Relaxed crystal structures

Sc3GaC (Pm-3m), relaxed in r2SCAN+rVV10:
{"group": "Pm-3m", "cell": {"a": 4.456}, "sites": [["Sc", "3c", 0, 0.5, 0.5], ["Ga", "1a", 0, 0, 0], ["C", "1b", 0.5, 0.5, 0.5]]}

Ce3InC (Pm-3m), relaxed in r2SCAN+rVV10:
{"group": "Pm-3m", "cell": {"a": 5.012}, "sites": [["Ce", "3c", 0, 0.5, 0.5], ["In", "1a", 0, 0, 0], ["C", "1b", 0.5, 0.5, 0.5]]}

Y3SnC (Pm-3m), relaxed in r2SCAN+rVV10:
{"group": "Pm-3m", "cell": {"a": 4.872}, "sites": [["Y", "3c", 0, 0.5, 0.5], ["Sn", "1a", 0, 0, 0], ["C", "1b", 0.5, 0.5, 0.5]]}

Sc3PbC (Pm-3m), relaxed in r2SCAN+rVV10:
{"group": "Pm-3m", "cell": {"a": 4.533}, "sites": [["Sc", "3c", 0, 0.5, 0.5], ["Pb", "1a", 0, 0, 0], ["C", "1b", 0.5, 0.5, 0.5]]}

Y3AlC (Pm-3m), relaxed in r2SCAN+rVV10:
{"group": "Pm-3m", "cell": {"a": 4.876}, "sites": [["Y", "3c", 0, 0.5, 0.5], ["Al", "1a", 0, 0, 0], ["C", "1b", 0.5, 0.5, 0.5]]}

Ni3InN (Pm-3m), relaxed in r2SCAN+rVV10:
{"group": "Pm-3m", "cell": {"a": 3.825}, "sites": [["Ni", "3c", 0, 0.5, 0.5], ["In", "1a", 0, 0, 0], ["N", "1b", 0.5, 0.5, 0.5]]}

Ac3PbC (Pm-3m), relaxed in r2SCAN+rVV10:
{"group": "Pm-3m", "cell": {"a": 5.449}, "sites": [["Ac", "3c", 0, 0.5, 0.5], ["Pb", "1a", 0, 0, 0], ["C", "1b", 0.5, 0.5, 0.5]]}

Sc3GeC (Pm-3m), relaxed in r2SCAN+rVV10:
{"group": "Pm-3m", "cell": {"a": 4.423}, "sites": [["Sc", "3c", 0, 0.5, 0.5], ["Ge", "1a", 0, 0, 0], ["C", "1b", 0.5, 0.5, 0.5]]}
